Relaxed crystal structures

Na3CoO3 (P-1), relaxed in PBE:
{"group": "P-1", "cell": {"a": 5.784, "b": 5.947, "c": 6.396, "alpha": 64.6, "beta": 88.94, "gamma": 85.37}, "sites": [["Na", "2i", 0.0623, 0.2458, 0.2555], ["Na", "2i", 0.356, 0.733, 0.0212], ["Na", "2i", 0.4351, 0.7322, 0.5506], ["Co", "2i", 0.1417, 0.3069, 0.691], ["O", "2i", 0.1889, 0.5762, 0.3741], ["O", "2i", 0.2435, 0.0296, 0.6549], ["O", "2i", 0.2553, 0.4047, 0.8984]]}

Li2CoSiO4 (Pmn21), relaxed in PBE:
{"group": "Pmn2_1", "cell": {"a": 6.156, "b": 5.439, "c": 4.977}, "sites": [["Li", "4b", 0.2484, 0.3331, 0.985], ["Co", "2a", 0.5, 0.8413, 0.9855], ["Si", "2a", 0, 0.8289, 0.9915], ["O", "4b", 0.2192, 0.6823, 0.8834], ["O", "2a", 0, 0.1181, 0.8866], ["O", "2a", 0.5, 0.173, 0.8236]]}

Li2CoGeO4 (Pc), relaxed in PBE:
{"group": "Pn", "cell": {"a": 6.405, "b": 5.499, "c": 5.093, "beta": 89.93}, "sites": [["Co", "2a", 0.125, 0.8329, 0], ["Ge", "2a", 0.3697, 0.3304, 0.0036], ["Li", "2a", 0.1191, 0.1702, 0.498], ["Li", "2a", 0.3699, 0.6631, 0.4976], ["O", "2a", 0.1402, 0.1766, 0.89], ["O", "2a", 0.3689, 0.638, 0.8899], ["O", "2a", 0.0994, 0.822, 0.39], ["O", "2a", 0.3718, 0.3233, 0.355]]}

CoAlCr2O6 (R3), relaxed in PBE:
{"group": "R3", "cell": {"a": 4.85, "c": 13.577}, "sites": [["Cr", "3a", 0, 0, 0.349], ["Cr", "3a", 0, 0, 0.6529], ["Co", "3a", 0, 0, 0.1558], ["Al", "3a", 0, 0, 0.8491], ["O", "9b", 0.3151, 0.0111, 0.2488], ["O", "9b", 0.6932, -0.0022, 0.7538]]}

LiCoAsO4 (Pc), relaxed in PBE:
{"group": "Pn", "cell": {"a": 6.235, "b": 5.739, "c": 5.162, "beta": 91.05}, "sites": [["Li", "2a", 0.249, 0.3333, 0.99], ["Co", "2a", 0.4957, 0.84, 0.9898], ["As", "2a", 0.0015, 0.8329, 0.9949], ["O", "2a", 0.2244, 0.6685, 0.9219], ["O", "2a", 0.7726, 0.7055, 0.8689], ["O", "2a", 0.0254, 0.1094, 0.8691], ["O", "2a", 0.4816, 0.1486, 0.826]]}

LiCoAsO4 (Pc), relaxed in PBE:
{"group": "Pn", "cell": {"a": 6.408, "b": 5.614, "c": 5.19, "beta": 90.76}, "sites": [["Co", "2a", 0.249, 0.3303, 0.99], ["Li", "2a", 0.5024, 0.8401, 0.9889], ["As", "2a", 0.0039, 0.8316, 0.9955], ["O", "2a", 0.2239, 0.6686, 0.9203], ["O", "2a", 0.7793, 0.7098, 0.8668], ["O", "2a", 0.0291, 0.1125, 0.8677], ["O", "2a", 0.4803, 0.1586, 0.825]]}

CoAl2CrO6 (Cm), relaxed in PBE:
{"group": "Cm", "cell": {"a": 11.991, "b": 2.978, "c": 5.722, "beta": 103.53}, "sites": [["Al", "2a", 0.09, 0, 0.795], ["Al", "2a", 0.9099, 0, 0.1905], ["Co", "2a", 0.3432, 0, 0.6676], ["Cr", "2a", 0.6615, 0, 0.3224], ["O", "2a", 0.166, 0, 0.1007], ["O", "2a", 0.8398, 0, 0.8788], ["O", "2a", 0.1761, 0, 0.5713], ["O", "2a", 0.8315, 0, 0.4307], ["O", "2a", 0.4905, 0, 0.2439], ["O", "2a", 0.5091, 0, 0.7411]]}

CoAl2CrO6 (R3), relaxed in PBE:
{"group": "R3", "cell": {"a": 4.862, "c": 13.238}, "sites": [["Al", "3a", 0, 0, 0.353], ["Cr", "3a", 0, 0, 0.6499], ["Co", "3a", 0, 0, 0.155], ["Al", "3a", 0, 0, 0.8494], ["O", "9b", 0.3091, 0.0151, 0.2506], ["O", "9b", 0.6987, 0.01, 0.7518]]}

CoSc2CrO6 (R3), relaxed in PBE:
{"group": "R3", "cell": {"a": 5.138, "c": 13.624}, "sites": [["Sc", "3a", 0, 0, 0.36], ["Cr", "3a", 0, 0, 0.6493], ["Co", "3a", 0, 0, 0.1533], ["Sc", "3a", 0, 0, 0.8574], ["O", "9b", 0.2805, -0.0324, 0.245], ["O", "9b", 0.683, -0.0342, 0.7457]]}
